Relaxed structures from a DFT study of Fe in place of Ti paired with a vacancy of O at the head-to-tail 90° domain wall on (101) in tetragonal PbTiO3

They can include metastable forms and reference structures, such as a clean host or a free molecule. Learned potentials proposed many of the starting structures, and made any amorphous part.

The defect with the wall at one place (FeO155Pb52Ti51, charge +1, net moment 5 μB), relaxed in r2SCAN+rVV10:
259
Lattice="5.7218 7.7498 0 -5.7218 7.7498 0 3.587 -0.0001 37.0891" pbc="T T T"
O -4.165 5.819 0.403
O 1.556 5.818 0.402
O -4.165 9.691 0.401
O 1.557 9.691 0.404
O -1.296 1.942 0.462
O -1.296 5.817 0.463
O -1.295 9.693 0.462
O -1.296 13.566 0.462
O 0.153 3.878 1.829
O 0.152 7.753 1.829
O 5.873 7.754 1.829
O 0.153 11.629 1.829
Ti -0.035 1.94 2.093
Ti -0.034 5.815 2.093
Ti -0.034 9.69 2.093
Ti -0.034 13.565 2.093
Pb 2.731 3.877 2.224
Pb -2.991 7.752 2.224
Pb 2.731 7.752 2.224
Pb 2.731 11.627 2.224
O 1.501 1.94 3.269
O -1.359 5.815 3.282
O 1.501 5.815 3.269
O 4.363 5.815 3.282
O -1.359 9.691 3.281
O 1.501 9.69 3.269
O 4.363 9.691 3.282
O 1.501 13.565 3.269
O 2.816 3.876 4.688
O -2.906 7.751 4.688
O 2.816 7.751 4.688
O 2.816 11.626 4.688
Ti -3.157 5.813 4.957
Ti 2.565 5.813 4.957
Ti -3.157 9.688 4.957
Ti 2.565 9.688 4.957
Pb -0.413 3.875 5.067
Pb 5.309 7.75 5.067
Pb -0.413 7.75 5.067
Pb -0.413 11.625 5.067
O 1.256 1.938 6.137
O -1.598 5.813 6.131
O 1.256 5.813 6.137
O 4.124 5.813 6.131
O -1.598 9.688 6.131
O 1.257 9.688 6.137
O 4.124 9.688 6.131
O 1.256 13.563 6.137
O -0.295 3.874 7.558
O -0.295 7.749 7.558
O 5.426 7.749 7.558
O -0.295 11.624 7.558
Ti -0.557 1.936 7.816
Ti -0.557 5.811 7.816
Ti -0.557 9.686 7.816
Ti -0.557 13.561 7.816
Pb 2.183 3.873 7.929
Pb -3.539 7.748 7.929
Pb 2.183 7.748 7.929
Pb 2.183 11.623 7.929
O 1.013 1.936 8.992
O -1.863 5.811 9.001
O 1.013 5.811 8.991
O 3.859 5.811 9.001
O -1.863 9.686 9.001
O 1.012 9.686 8.992
O 3.859 9.686 9
O 1.013 13.561 8.992
O 2.311 3.872 10.421
O -3.41 7.747 10.421
O 2.312 7.747 10.42
O 2.311 11.622 10.421
Ti 2.061 1.934 10.674
Ti 2.062 5.809 10.674
Ti 2.061 9.684 10.674
Ti 2.061 13.559 10.674
Pb -0.927 3.872 10.776
Pb -0.927 7.746 10.778
Pb 4.795 7.745 10.776
Pb -0.927 11.62 10.778
O -2.096 5.809 11.848
O 3.626 5.809 11.848
O 3.627 9.684 11.847
O 0.749 1.934 11.865
O 0.75 5.809 11.865
O -2.096 9.684 11.85
O 0.75 9.683 11.865
O 0.75 13.559 11.865
O -0.778 3.871 13.26
O -0.781 7.745 13.264
O 4.941 7.745 13.262
O -0.778 11.62 13.261
Ti -0.965 5.807 13.527
Ti 4.758 5.807 13.526
Ti -0.965 9.682 13.529
Ti 4.757 9.682 13.524
Pb 1.779 3.868 13.598
Pb -3.942 7.745 13.599
Pb 1.779 7.742 13.597
Pb 1.778 11.621 13.598
O 0.546 1.933 14.672
O -2.325 5.804 14.73
O 0.547 5.807 14.673
O 3.398 5.803 14.73
O -2.322 9.685 14.734
O 0.547 9.681 14.675
O 3.397 9.685 14.727
O 0.547 13.558 14.673
O 1.932 3.869 16.101
O -3.785 7.745 16.094
O 1.937 7.742 16.091
O 1.929 11.618 16.101
Ti 2.132 1.931 16.342
Ti 2.134 5.804 16.336
Ti 2.129 9.68 16.331
Ti 2.13 13.558 16.338
Pb -0.623 3.862 16.436
Pb -0.621 7.742 16.447
Pb 5.104 7.747 16.441
Pb -0.623 11.621 16.445
O 0.576 1.924 17.52
O -2.281 5.807 17.546
O 0.577 5.817 17.524
O 3.443 5.803 17.545
O 0.577 9.667 17.527
O 3.439 9.682 17.539
O 0.576 13.562 17.521
O -2.284 9.677 17.556
O -0.761 3.87 18.915
O 4.955 7.744 18.95
O -0.753 11.614 18.929
O -0.778 7.741 18.97
Ti -0.52 5.792 19.168
Ti 5.195 5.808 19.174
Ti -0.516 9.688 19.176
Ti 5.2 9.688 19.18
Pb 2.467 3.863 19.319
Pb 2.486 7.739 19.27
Pb -3.252 7.759 19.299
Pb 2.472 11.619 19.285
O 0.771 1.957 20.379
O -2.089 5.768 20.368
O 0.768 5.796 20.389
O 3.646 5.773 20.376
O -2.076 9.711 20.39
O 0.769 9.676 20.397
O 3.635 9.708 20.37
O 0.766 13.525 20.386
O 2.341 7.739 21.714
O -3.368 7.753 21.768
O 2.329 3.878 21.866
O 2.28 11.596 21.855
Pb -0.136 7.714 21.974
Ti 2.571 9.67 22.042
Ti 2.651 1.924 22.098
Pb -0.129 3.837 22.146
Ti 2.582 5.825 22.069
Pb 5.581 7.783 22.129
Pb -0.145 11.732 22.053
Ti 2.607 13.573 22.05
O 1.052 1.902 23.213
O 3.899 5.831 23.237
O -1.817 5.865 23.225
O 3.882 9.665 23.211
O 1.013 13.587 23.192
O 1.011 5.96 23.262
O 0.987 9.468 23.274
O -1.751 9.595 23.274
O -0.238 3.796 24.622
O 5.481 7.762 24.63
O -0.202 11.682 24.645
Fe 0.038 5.628 24.924
Ti 5.731 5.894 24.907
Ti 5.744 9.658 24.93
Ti -0.026 9.91 24.855
Pb 2.917 7.771 25.042
Pb 3.003 11.628 25.028
Pb 2.878 4.005 25.066
Pb -2.862 7.733 25.052
O -1.492 5.957 26.039
O -1.464 9.49 26.024
O 1.312 9.665 26.012
O 1.367 1.916 26.075
O 1.446 5.8 26.104
O 4.207 5.824 26.07
O 4.182 9.676 26.074
O 1.354 13.613 26.053
O 2.962 3.844 27.449
O 2.929 11.653 27.446
O -2.876 7.75 27.516
O 2.904 7.765 27.523
Ti 3.151 1.926 27.756
Ti 3.13 5.832 27.762
Ti 3.154 9.703 27.777
Ti 3.166 13.581 27.751
Pb 0.405 3.892 27.923
Pb 6.105 7.749 27.934
Pb 0.393 7.763 27.871
Pb 0.39 11.655 27.919
O 1.607 1.965 28.941
O -1.244 5.826 28.923
O 1.606 5.776 28.944
O 4.461 5.815 28.929
O -1.248 9.67 28.916
O 1.591 9.727 28.918
O 4.466 9.712 28.945
O 1.595 13.547 28.933
O 0.314 7.755 30.332
O 0.284 3.884 30.368
O 6.025 7.758 30.357
O 0.277 11.63 30.356
Ti 0.54 5.825 30.642
Ti 6.264 5.817 30.637
Ti 0.538 9.691 30.629
Ti 6.266 9.7 30.642
Pb 3.514 3.888 30.757
Pb -2.208 7.758 30.759
Pb 3.514 7.755 30.767
Pb 3.515 11.632 30.766
O 1.857 1.945 31.811
O -1.02 5.832 31.797
O 1.856 5.823 31.81
O 4.7 5.823 31.797
O -1.02 9.681 31.79
O 1.855 9.696 31.796
O 4.703 9.69 31.802
O 1.855 13.565 31.807
O 3.403 3.881 33.218
O -2.33 7.756 33.225
O 3.397 7.757 33.226
O 3.403 11.632 33.221
Ti 3.632 1.943 33.498
Ti 3.634 5.818 33.501
Ti 3.637 9.694 33.502
Ti 3.633 13.57 33.502
Pb 0.896 3.882 33.621
Pb 0.895 7.758 33.621
Pb 6.617 7.755 33.619
Pb 0.894 11.629 33.619
O 2.079 1.947 34.662
O -0.768 5.82 34.676
O 2.079 5.816 34.663
O 4.954 5.818 34.675
O -0.769 9.692 34.672
O 2.078 9.697 34.66
O 4.955 9.694 34.678
O 2.078 13.565 34.662
O 0.754 3.881 36.075
O 0.758 7.756 36.072
O 6.479 7.755 36.073
O 0.754 11.63 36.073
Pb 3.908 3.878 36.449
Ti 0.931 5.817 36.361
Ti 6.653 5.817 36.361
Pb -1.814 7.755 36.45
Ti 0.932 9.692 36.361
Ti 6.653 9.692 36.361
Pb 3.908 7.753 36.45
Pb 3.908 11.629 36.45

The defect with the wall at one place (FeO155Pb52Ti51, charge +1, net moment 5 μB), relaxed in r2SCAN+rVV10:
259
Lattice="5.7218 7.7498 0 -5.7218 7.7498 0 2.1353 -0.0001 37.0891" pbc="T T T"
O 1.113 1.935 0.405
O 1.112 5.81 0.406
O 1.112 9.684 0.407
O 1.112 13.561 0.405
O -1.74 5.806 0.463
O 3.982 5.807 0.463
O -1.739 9.688 0.46
O 3.98 9.687 0.467
O -0.277 3.871 1.834
O -0.282 7.745 1.824
O 5.44 7.747 1.826
O -0.274 11.621 1.834
Ti -0.476 1.934 2.075
Ti -0.477 5.807 2.068
Ti -0.473 9.682 2.064
Ti -0.474 13.56 2.071
Pb 2.28 3.864 2.168
Pb -3.447 7.75 2.173
Pb 2.279 7.744 2.179
Pb 2.28 11.624 2.177
O 1.078 1.926 3.252
O -1.789 5.806 3.277
O 1.077 5.82 3.256
O 3.936 5.81 3.279
O -1.785 9.684 3.271
O 1.077 9.669 3.259
O 3.938 9.679 3.288
O 1.078 13.565 3.253
O 2.414 3.872 4.646
O -3.302 7.746 4.682
O 2.43 7.743 4.703
O 2.406 11.616 4.661
Ti -3.542 5.81 4.906
Ti 2.173 5.794 4.9
Ti -3.547 9.689 4.912
Ti 2.168 9.691 4.909
Pb -0.833 7.741 5.001
Pb 4.905 7.76 5.031
Pb -0.819 11.622 5.017
Pb -0.814 3.864 5.05
O 0.881 1.959 6.111
O -1.994 5.774 6.108
O 0.882 5.797 6.119
O 3.74 5.77 6.103
O -1.983 9.711 6.102
O 0.882 9.68 6.127
O 3.728 9.712 6.123
O 0.885 13.527 6.117
O -0.688 7.741 7.446
O 5.022 7.755 7.5
O -0.676 3.878 7.598
O -0.628 11.599 7.588
Pb 1.79 7.716 7.704
Ti -0.928 5.825 7.8
Ti -0.917 9.671 7.773
Ti 4.725 9.674 7.83
Pb 1.798 11.734 7.783
Ti -0.954 13.575 7.784
Pb 1.783 3.837 7.876
Pb -3.926 7.783 7.86
O 0.604 1.903 8.946
O -2.228 9.666 8.944
O 0.641 13.589 8.924
O -2.244 5.832 8.969
O 3.469 5.872 8.96
O 0.645 5.958 8.991
O 0.67 9.472 9.002
O 3.405 9.592 9.008
O 1.901 3.797 10.351
O -3.82 7.762 10.361
O 1.863 11.682 10.374
Fe 1.632 5.63 10.65
Ti 1.694 9.91 10.581
Ti 1.657 13.643 10.638
Ti 1.644 1.908 10.659
Pb -1.209 4.006 10.797
Pb 4.529 7.732 10.784
Pb -1.25 7.771 10.772
Pb -1.336 11.626 10.759
O 0.357 9.66 11.74
O 0.301 1.917 11.807
O -2.541 5.822 11.801
O 0.223 5.801 11.831
O 3.161 5.953 11.772
O 3.132 9.494 11.755
O -2.515 9.676 11.805
O 0.313 13.612 11.785
O -1.289 3.844 13.18
O 4.546 7.749 13.246
O -1.256 11.65 13.176
O -1.233 7.763 13.251
Ti -1.457 5.831 13.492
Ti 4.229 5.829 13.481
Ti -1.481 9.701 13.507
Ti 4.244 9.675 13.486
Pb 1.28 7.761 13.6
Pb 1.283 11.652 13.649
Pb 1.268 3.891 13.652
Pb -4.433 7.748 13.664
O 0.083 9.724 14.649
O 2.922 9.67 14.647
O 0.067 1.963 14.671
O -2.787 5.813 14.661
O 0.068 5.776 14.674
O 2.919 5.823 14.655
O -2.792 9.71 14.677
O 0.079 13.546 14.664
O 1.393 3.882 16.098
O -4.348 7.755 16.088
O 1.364 7.753 16.062
O 1.399 11.627 16.086
Ti 1.134 1.948 16.372
Ti 1.138 5.822 16.372
Ti 1.14 9.688 16.359
Ti 1.136 13.564 16.368
Pb -1.837 3.885 16.488
Pb -1.836 7.752 16.499
Pb 3.886 7.756 16.49
Pb -1.837 11.629 16.497
O -0.178 1.943 17.543
O -3.022 5.82 17.529
O -0.177 5.821 17.541
O 2.698 5.829 17.529
O -3.025 9.687 17.534
O -0.176 9.693 17.527
O 2.698 9.678 17.522
O -0.176 13.562 17.539
O -1.723 3.878 18.95
O -1.717 7.754 18.958
O 4.01 7.753 18.956
O -1.723 11.629 18.953
Ti -1.954 5.815 19.233
Ti 3.769 5.817 19.234
Ti -1.957 9.691 19.234
Ti 3.77 9.691 19.229
Pb 0.784 3.879 19.353
Pb 0.784 7.755 19.353
Pb 6.506 7.753 19.352
Pb 0.785 11.626 19.352
O 2.448 1.941 20.412
O -0.399 5.813 20.396
O 2.449 5.818 20.408
O 5.324 5.813 20.395
O -0.398 9.694 20.393
O 2.449 9.69 20.404
O 5.323 9.694 20.395
O 2.448 13.565 20.409
O 0.927 3.878 21.808
O 0.923 7.753 21.805
O 6.645 7.752 21.806
O 0.927 11.627 21.807
Ti 0.749 1.94 22.095
Ti 0.749 5.815 22.095
Ti 0.748 9.69 22.094
Ti 0.749 13.564 22.095
Pb 3.494 3.878 22.185
Pb -2.228 7.751 22.185
Pb 3.494 7.753 22.184
Pb 3.494 11.626 22.183
O 2.259 1.939 23.227
O 2.259 5.817 23.226
O 2.259 9.688 23.224
O 2.259 13.565 23.226
O -0.61 5.815 23.287
O 5.112 5.814 23.286
O -0.61 9.69 23.286
O 5.112 9.69 23.286
O 3.664 3.877 24.654
O -2.056 7.752 24.654
O 3.666 7.752 24.654
O 3.664 11.626 24.653
Ti -1.869 5.814 24.918
Ti 3.853 5.814 24.917
Ti -1.87 9.689 24.918
Ti 3.853 9.689 24.917
Pb 1.087 3.876 25.049
Pb 1.088 7.751 25.049
Pb 6.809 7.751 25.049
Pb 1.087 11.626 25.049
O 2.317 1.939 26.095
O -0.545 5.813 26.107
O 2.317 5.814 26.095
O 5.177 5.814 26.106
O -0.545 9.689 26.106
O 2.317 9.689 26.095
O 5.177 9.689 26.107
O 2.317 13.564 26.095
O 1.002 3.876 27.514
O 1.001 7.751 27.514
O 6.724 7.751 27.514
O 1.002 11.626 27.514
Ti 1.253 1.938 27.782
Ti 1.253 5.813 27.782
Ti 1.253 9.688 27.782
Ti 1.253 13.563 27.782
Pb 4.23 3.876 27.892
Pb -1.492 7.75 27.892
Pb 4.23 7.75 27.892
Pb 4.23 11.625 27.892
O 2.561 1.938 28.963
O -0.307 5.813 28.957
O 2.561 5.813 28.962
O 5.415 5.813 28.957
O -0.307 9.688 28.956
O 2.561 9.688 28.962
O 5.415 9.688 28.957
O 2.561 13.563 28.963
O 4.109 3.875 30.383
O -1.612 7.75 30.383
O 4.109 7.75 30.383
O 4.109 11.625 30.383
Ti -1.353 5.812 30.64
Ti 4.369 5.812 30.641
Ti -1.353 9.687 30.64
Ti 4.369 9.687 30.641
Pb 1.629 3.874 30.754
Pb 1.629 7.749 30.753
Pb 7.351 7.749 30.754
Pb 1.629 11.624 30.753
O 2.799 1.937 31.817
O -0.047 5.812 31.826
O 2.799 5.812 31.817
O 5.675 5.812 31.826
O -0.047 9.687 31.825
O 2.799 9.687 31.817
O 5.674 9.687 31.826
O 2.799 13.562 31.817
O 1.494 3.874 33.245
O 1.494 7.749 33.244
O 7.216 7.749 33.245
O 1.494 11.624 33.245
Ti 1.742 1.936 33.497
Ti 1.742 5.811 33.497
Ti 1.742 9.686 33.497
Ti 1.742 13.561 33.497
Pb 4.731 3.874 33.599
Pb -0.991 7.747 33.599
Pb 4.731 7.749 33.601
Pb 4.731 11.622 33.601
O 3.053 1.936 34.689
O 0.176 5.81 34.672
O 3.052 5.811 34.689
O 5.898 5.811 34.672
O 0.175 9.686 34.67
O 3.052 9.686 34.69
O 5.899 9.686 34.674
O 3.053 13.561 34.69
O 4.575 3.873 36.081
O -1.145 7.748 36.084
O 4.577 7.748 36.086
O 4.574 11.622 36.083
Ti -0.963 5.809 36.347
Ti 4.759 5.809 36.348
Ti -0.962 9.684 36.344
Ti 4.759 9.685 36.35
Pb 2.017 3.87 36.42
Pb 2.017 7.745 36.419
Pb 7.738 7.747 36.421
Pb 2.018 11.623 36.42

The defect with the wall at one place (FeO155Pb52Ti51, charge +1, net moment 5 μB), relaxed in r2SCAN+rVV10:
259
Lattice="5.7218 7.7498 0 -5.7218 7.7498 0 3.587 -0.0001 37.0891" pbc="T T T"
O -4.186 5.814 0.412
O 1.536 5.814 0.412
O -4.186 9.688 0.412
O 1.536 9.688 0.412
O -1.318 1.938 0.471
O -1.318 5.813 0.471
O -1.318 9.688 0.471
O -1.318 13.563 0.471
O 0.131 3.874 1.839
O 0.131 7.748 1.839
O 5.853 7.748 1.839
O 0.131 11.623 1.838
Ti -0.061 1.935 2.091
Ti -0.061 5.809 2.091
Ti -0.061 9.684 2.091
Ti -0.061 13.559 2.091
Pb 2.703 3.87 2.217
Pb -3.019 7.745 2.217
Pb 2.703 7.745 2.217
Pb 2.703 11.62 2.217
O 1.478 1.935 3.274
O -1.381 5.81 3.287
O 1.478 5.81 3.274
O 4.341 5.81 3.287
O -1.381 9.684 3.287
O 1.478 9.685 3.274
O 4.341 9.685 3.288
O 1.478 13.559 3.274
O 2.793 3.87 4.694
O -2.93 7.745 4.693
O 2.791 7.745 4.694
O 2.792 11.62 4.694
Ti -3.187 5.807 4.953
Ti 2.534 5.807 4.953
Ti -3.187 9.682 4.953
Ti 2.534 9.681 4.953
Pb -0.444 3.868 5.055
Pb -0.445 7.743 5.054
Pb 5.277 7.743 5.055
Pb -0.444 11.618 5.054
O 1.231 1.932 6.141
O -1.623 5.807 6.131
O 1.231 5.805 6.141
O 4.098 5.808 6.131
O -1.623 9.681 6.131
O 1.23 9.682 6.14
O 4.098 9.681 6.133
O 1.231 13.556 6.141
O -0.321 3.867 7.56
O -0.32 7.742 7.562
O 5.402 7.742 7.562
O -0.321 11.617 7.559
Ti -0.588 1.929 7.808
Ti -0.588 5.804 7.807
Ti -0.587 9.679 7.805
Ti -0.588 13.554 7.807
Pb 2.15 3.867 7.917
Pb -3.571 7.741 7.917
Pb 2.151 7.741 7.917
Pb 2.15 11.616 7.915
O 0.985 1.93 8.992
O -1.89 5.803 8.998
O 0.984 5.801 8.992
O 3.831 5.804 8.997
O -1.889 9.677 8.997
O 0.985 9.681 8.991
O 3.833 9.678 9
O 0.985 13.551 8.992
O 2.287 3.864 10.425
O -3.436 7.739 10.416
O 2.286 7.739 10.415
O 2.29 11.615 10.423
Ti 2.03 1.929 10.665
Ti 2.031 5.805 10.665
Ti 2.033 9.679 10.664
Ti 2.029 13.552 10.664
Pb -0.956 3.869 10.754
Pb -0.956 7.749 10.752
Pb 4.763 7.741 10.762
Pb -0.954 11.612 10.751
O -2.117 5.805 11.837
O 3.605 5.806 11.836
O -2.119 9.669 11.835
O 3.602 9.667 11.843
O 0.725 1.92 11.867
O 0.727 5.802 11.867
O 0.726 9.672 11.861
O 0.724 13.555 11.865
O -0.798 3.858 13.245
O -0.803 11.616 13.233
O -0.8 7.741 13.269
O 4.918 7.734 13.282
Ti -0.984 5.816 13.495
Ti 4.744 5.791 13.496
Ti -0.983 9.691 13.511
Ti 4.747 9.694 13.502
Pb 1.784 3.884 13.588
Pb -3.924 7.749 13.559
Pb 1.766 7.772 13.591
Pb 1.781 11.615 13.615
O 0.519 1.917 14.678
O -2.331 5.765 14.711
O 0.514 5.762 14.673
O 3.375 5.768 14.704
O -2.348 9.707 14.709
O 0.519 9.701 14.663
O 3.387 9.699 14.721
O 0.52 13.538 14.678
O -3.767 7.737 16.005
O 1.949 7.752 16.047
O 1.893 3.851 16.143
O 1.936 11.618 16.147
Pb 5.114 7.732 16.242
Ti 2.103 1.925 16.334
Pb -0.619 4.028 16.326
Ti 2.154 5.83 16.338
Pb -0.623 7.793 16.424
Ti 2.191 9.674 16.381
Pb -0.597 11.582 16.428
Ti 2.11 13.58 16.354
O -2.268 5.825 17.523
O 0.582 5.839 17.485
O 3.464 5.886 17.525
O -2.286 9.661 17.506
O 0.616 9.652 17.504
O 0.575 13.7 17.542
O 0.549 1.721 17.552
O 3.524 9.571 17.567
O -0.671 3.931 18.921
O -0.704 7.763 18.909
O -0.711 11.549 18.894
Ti 5.202 9.909 19.12
Fe 5.263 5.635 19.19
Ti -0.476 5.894 19.192
Ti -0.465 9.661 19.214
Pb 2.515 3.88 19.309
Pb 2.374 7.738 19.33
Pb -3.294 7.777 19.32
Pb 2.389 11.765 19.344
O 0.818 1.899 20.28
O 0.867 5.86 20.341
O 3.74 5.95 20.324
O 3.771 9.503 20.306
O -1.995 5.824 20.354
O -2.019 9.679 20.359
O 0.878 9.673 20.362
O 0.951 13.562 20.372
O 2.435 3.9 21.727
O 2.467 11.602 21.73
O -3.305 7.767 21.801
O 2.36 7.753 21.799
Ti 2.674 5.832 22.031
Ti 2.66 9.68 22.034
Ti 2.641 13.585 22.045
Ti 2.665 1.954 22.061
Pb 5.624 7.767 22.146
Pb -0.101 3.905 22.198
Pb -0.104 7.752 22.216
Pb -0.085 11.647 22.202
O 1.1 1.975 23.198
O -1.752 5.817 23.213
O 1.103 5.799 23.215
O 3.984 5.825 23.206
O -1.746 9.714 23.23
O 1.116 9.718 23.222
O 3.981 9.676 23.197
O 1.114 13.532 23.224
O -0.214 3.881 24.637
O -0.188 7.76 24.64
O 5.541 7.757 24.614
O -0.207 11.637 24.649
Ti 0.052 5.818 24.918
Ti 5.771 5.828 24.922
Ti 0.053 9.703 24.922
Ti 5.769 9.692 24.909
Pb 3.021 3.886 25.05
Pb 3.02 7.761 25.041
Pb 3.021 11.639 25.04
Pb -2.701 7.757 25.053
O 1.361 1.946 26.078
O -1.512 5.824 26.08
O 1.361 5.816 26.09
O 4.211 5.833 26.08
O -1.508 9.692 26.086
O 1.364 9.698 26.094
O 4.21 9.683 26.073
O 1.362 13.576 26.092
O 2.911 3.884 27.505
O -2.816 7.759 27.51
O 2.9 7.758 27.507
O 2.911 11.632 27.502
Ti 3.158 1.946 27.784
Ti 3.153 5.822 27.783
Ti 3.152 9.695 27.778
Ti 3.155 13.569 27.782
Pb 0.407 3.881 27.909
Pb 0.407 7.757 27.909
Pb 6.129 7.759 27.911
Pb 0.408 11.634 27.911
O 1.592 1.948 28.948
O 1.592 5.817 28.95
O 1.593 9.698 28.949
O -1.256 5.819 28.956
O 4.465 5.823 28.955
O -1.255 9.696 28.959
O 4.464 9.694 28.951
O 1.593 13.567 28.95
O 0.284 3.881 30.374
O 0.287 7.756 30.373
O 6.009 7.757 30.373
O 0.284 11.632 30.376
Ti 0.534 5.818 30.646
Ti 6.256 5.818 30.646
Ti 0.534 9.693 30.646
Ti 6.256 9.694 30.646
Pb 3.513 3.881 30.768
Pb -2.209 7.755 30.767
Pb 3.512 7.756 30.766
Pb 3.512 11.629 30.766
O 1.846 1.944 31.821
O -1.031 5.818 31.814
O 1.845 5.817 31.821
O 4.691 5.82 31.815
O -1.03 9.692 31.815
O 1.845 9.693 31.821
O 4.691 9.692 31.814
O 1.845 13.568 31.822
O 3.382 3.879 33.239
O -2.341 7.754 33.239
O 3.38 7.754 33.239
O 3.382 11.629 33.238
Ti 3.621 1.941 33.507
Ti 3.621 5.816 33.507
Ti 3.621 9.691 33.506
Ti 3.621 13.565 33.506
Pb 0.886 3.877 33.619
Pb 0.886 7.752 33.618
Pb 6.608 7.752 33.619
Pb 0.886 11.627 33.618
O 2.059 1.941 34.673
O -0.787 5.815 34.69
O 2.059 5.816 34.673
O 4.935 5.816 34.69
O -0.787 9.69 34.691
O 2.059 9.691 34.673
O 4.935 9.69 34.69
O 2.059 13.565 34.673
O 0.732 3.877 36.084
O 0.732 7.751 36.084
O 6.454 7.752 36.084
O 0.732 11.626 36.084
Pb 3.896 3.874 36.446
Ti 0.913 5.813 36.362
Ti 6.635 5.812 36.363
Pb -1.826 7.749 36.446
Pb 3.896 7.749 36.446
Ti 0.913 9.688 36.362
Ti 6.635 9.688 36.363
Pb 3.896 11.624 36.446
